Relaxed structures from a DFT study of a free-standing 0.61 nm thick (111) film of TiN (Fm-3m); 5 atomic layers, both faces Ti-terminated

They can include metastable forms, forms that only their symmetry keeps from distorting, and reference structures, such as a clean host or a free molecule. Many lattices were held, and may come from another functional.

A film (2 N and 3 Ti atoms), relaxed in PBEsol:
5
Lattice="2.9943 0 0 1.4972 2.5932 0 0 0 19.9" pbc="T T F"
Ti 2.994 1.729 7.672
N 0 0 8.686
Ti 1.497 0.864 9.95
N 2.994 1.729 11.214
Ti 0 0 12.228

A film (2 N and 3 Ti atoms), relaxed in r2SCAN:
5
Lattice="2.9943 0 0 1.4972 2.5932 0 0 0 19.9" pbc="T T F"
Ti 2.994 1.729 7.614
N 0 0 8.673
Ti 1.497 0.864 9.95
N 2.994 1.729 11.227
Ti 0 0 12.286

A film (2 N and 3 Ti atoms, net moment 2.1 μB), relaxed in r2SCAN:
5
Lattice="2.9943 0 0 1.4972 2.5932 0 0 0 19.9" pbc="T T F"
Ti 2.994 1.729 7.563
N 0 0 8.702
Ti 1.497 0.864 9.95
N 2.994 1.729 11.198
Ti 0 0 12.337
